Relaxed point defects in BaMg2O3 (Immm)

Each is one defect in a periodic cell, named by the atoms that it adds and removes. Nearby atoms may have rearranged, and its site needn't be the most stable one. Unless it was free, the lattice is the bulk crystal's, which may come from another functional.

One interstitial Cu atom (Ba9CuMg18O27, charge +1), loosely relaxed in r2SCAN:
55
Lattice="5.3898 6.262 5.2897 -5.3898 6.262 5.2897 5.3898 -6.262 5.2897" pbc="T T T"
Mg 1.787 2.032 2.07
Mg -1.743 2.109 2.076
O 1.791 -0.044 2.423
O 0.01 2.044 3.067
O 3.684 -4.106 5.313
O 3.688 -0.121 5.312
Ba 1.794 1.546 5.312
Ba 5.375 2.081 5.312
O -0.012 4.155 5.312
Cu 1.795 4.155 5.316
O 3.602 4.157 5.313
Ba -1.803 6.22 5.313
Ba 5.383 6.229 5.316
Mg 7.178 4.153 7.347
Mg 3.645 -0.068 7.363
Mg 7.18 0.011 7.359
Mg 3.551 4.149 7.36
Mg 0.03 4.154 7.358
Mg -0.065 8.371 7.365
O 7.178 -2.109 7.543
O 0.01 2.045 7.562
O 3.567 2.042 7.564
O 0.011 6.262 7.561
O 3.567 6.259 7.564
O 3.619 -2.11 7.66
O 7.179 2.087 7.711
O 1.789 -0.046 8.203
O 1.791 8.347 8.204
O -1.767 4.156 8.254
O 5.345 4.153 8.262
O -1.823 8.309 8.35
O 5.401 -0.001 8.353
O 1.79 4.15 8.373
Mg 5.325 6.196 8.549
Mg 5.417 -2.109 8.556
Mg 1.788 2.03 8.558
Mg -1.745 2.114 8.55
Mg 5.323 2.109 8.551
Mg -1.743 6.197 8.551
Mg 1.788 6.271 8.558
Ba 7.174 0.505 10.603
O 1.793 1.976 10.604
O 5.275 2.16 10.603
Ba 0.064 4.149 10.601
Ba 3.503 4.149 10.6
Ba 7.183 4.148 10.6
O 5.271 6.14 10.601
O 1.792 6.331 10.603
Ba 3.586 8.353 10.604
O 1.786 10.417 10.603
Mg 5.323 6.199 12.653
O 5.343 4.154 12.942
O 3.568 6.263 13.644
Mg 3.55 4.154 13.846
Mg 7.175 4.151 13.859

One interstitial Cu atom (Ba9CuMg18O27, charge +3), loosely relaxed in r2SCAN:
55
Lattice="5.3898 6.262 5.2897 -5.3898 6.262 5.2897 5.3898 -6.262 5.2897" pbc="T T T"
Mg -1.797 2.091 1.988
Mg 1.846 -2.016 2.053
Mg 1.695 2.09 2.061
O 1.798 0.06 2.354
O -0.084 2.09 3.012
O 3.593 -4.172 5.29
O 3.593 0.238 5.299
Ba -1.795 2.09 5.297
Ba 1.158 2.089 5.287
Cu 3.593 2.091 5.31
O 3.593 3.946 5.302
O -3.496 4.265 5.292
O -0.097 4.266 5.292
O 3.589 2.092 7.21
Mg 7.238 -0.068 7.342
Mg 3.592 0.006 7.306
Mg -0.052 4.246 7.342
Mg 3.592 4.177 7.31
Mg 0.1 8.352 7.351
O 3.592 -2.027 7.495
O 3.592 6.21 7.493
O 7.19 -2.143 7.644
O -0.082 2.089 7.569
O 7.267 2.089 7.569
O -0.003 6.322 7.643
O 1.795 0.056 8.233
O 5.39 0.057 8.232
O 1.794 4.124 8.235
O 5.39 4.124 8.234
O 1.879 8.352 8.302
O -1.798 4.237 8.379
Mg 1.846 -2.015 8.53
Mg 5.338 -2.014 8.531
Mg 1.699 2.09 8.521
Mg 5.485 2.091 8.521
Mg 1.849 6.194 8.531
Mg 5.336 6.194 8.53
Mg -1.797 2.091 8.591
Mg -1.797 6.272 8.576
O -1.793 8.354 8.696
Ba 0.006 0.022 10.58
Ba 3.594 0.05 10.582
Ba 7.178 0.022 10.581
O 1.763 2.09 10.584
O 5.422 2.091 10.582
Ba 3.592 4.136 10.581
Ba 0.004 4.158 10.582
Ba 7.181 4.157 10.581
O 1.891 6.179 10.582
O 5.295 6.177 10.581
Ba 0.636 8.352 10.58
Mg 5.336 6.195 12.631
O 5.386 4.121 12.93
O 3.592 6.208 13.672
Mg 3.594 4.173 13.868

One interstitial Cu atom (Ba9CuMg18O27, charge -1), loosely relaxed in r2SCAN:
55
Lattice="5.3898 6.262 5.2897 -5.3898 6.262 5.2897 5.3898 -6.262 5.2897" pbc="T T T"
Ba 0.001 -0.001 0.014
Mg 1.795 2.062 2.049
Mg -1.741 2.125 2.055
O 1.798 -0.03 2.392
O 0.017 2.052 3.035
O 3.703 -4.097 5.302
O 3.712 -0.101 5.304
Ba 1.785 1.584 5.299
Ba 5.389 2.077 5.301
O -0.324 4.169 5.296
Cu 1.833 4.167 5.332
O 3.914 4.169 5.294
Ba -1.795 6.247 5.299
Mg 3.65 -0.054 7.347
Mg 7.188 0.005 7.337
Mg 0.049 4.166 7.285
Mg 3.553 4.167 7.3
Mg 7.188 4.165 7.32
Mg -0.053 8.386 7.346
O 7.188 -2.098 7.499
O 3.625 -2.095 7.621
O 0.017 2.051 7.571
O 3.578 2.054 7.571
O 0.015 6.281 7.572
O 3.577 6.279 7.569
O 7.186 2.098 7.683
O 1.796 -0.025 8.205
O 1.798 8.362 8.208
O 5.41 0.019 8.323
O -1.76 4.167 8.266
O 5.357 4.166 8.268
O -1.814 8.316 8.321
O 1.798 4.168 8.428
Mg -1.742 2.126 8.548
Mg 5.336 2.126 8.549
Mg 5.336 6.207 8.546
Mg 5.429 -2.096 8.606
Mg 1.797 2.069 8.555
Mg -1.744 6.207 8.551
Mg 1.797 6.267 8.555
Ba 7.175 0.478 10.591
O 1.803 2.016 10.593
O 5.267 2.173 10.593
Ba 0.065 4.153 10.591
Ba 3.521 4.17 10.594
Ba 7.189 4.167 10.586
O 5.269 6.154 10.589
O 1.789 6.309 10.593
Ba 3.594 8.336 10.593
O 1.794 10.429 10.592
Mg 5.332 6.208 12.632
O 5.361 4.167 12.908
O 3.576 6.279 13.614
Mg 3.562 4.166 13.885
Mg 7.187 4.169 13.863

One interstitial Cu atom (Ba9CuMg18O27, charge +2, atomic moments summing to 0.9 μB), loosely relaxed in r2SCAN:
55
Lattice="5.3898 6.262 5.2897 -5.3898 6.262 5.2897 5.3898 -6.262 5.2897" pbc="T T T"
Mg -1.797 2.091 2
Mg 1.842 -2.018 2.056
Mg 1.751 2.09 2.07
O 1.79 0.039 2.344
O -0.065 2.09 3.015
Ba 5.392 -6.245 5.295
O 3.593 -4.172 5.293
Ba 5.393 -2.097 5.294
O 3.594 0.181 5.295
Ba 1.187 2.089 5.291
Cu 3.594 2.092 5.296
O 3.592 4.003 5.294
O -3.501 4.256 5.293
O -0.092 4.255 5.293
Mg 7.231 -0.063 7.345
Mg 3.592 0.02 7.301
Mg -0.047 4.244 7.346
Mg 3.592 4.162 7.3
O 3.592 2.091 7.371
Mg 0.044 8.352 7.36
O 3.592 -2.04 7.514
O 3.592 6.221 7.515
O 7.179 -2.121 7.634
O -0.065 2.09 7.571
O 7.251 2.09 7.574
O 0.005 6.301 7.633
O 1.788 0.039 8.244
O 5.396 0.04 8.242
O 1.788 4.142 8.243
O 5.396 4.141 8.242
O 1.861 8.353 8.303
O -1.797 4.222 8.362
Mg 1.841 -2.018 8.53
Mg 5.343 -2.018 8.53
Mg 1.751 2.091 8.517
Mg 5.433 2.091 8.517
Mg 1.84 6.199 8.53
Mg 5.343 6.198 8.529
O -1.796 8.353 8.508
Mg -1.797 2.091 8.587
Mg -1.797 6.282 8.579
Ba 7.181 0.017 10.584
Ba 3.594 0.054 10.582
O 1.77 2.09 10.584
O 5.414 2.091 10.584
Ba 3.592 4.125 10.582
Ba 7.183 4.166 10.582
O 1.89 6.187 10.583
O 5.295 6.187 10.582
Ba 0.614 8.352 10.582
Ba 3.589 8.352 10.582
Mg 5.343 6.199 12.635
O 5.395 4.142 12.922
O 3.592 6.221 13.651
Mg 3.592 4.161 13.867
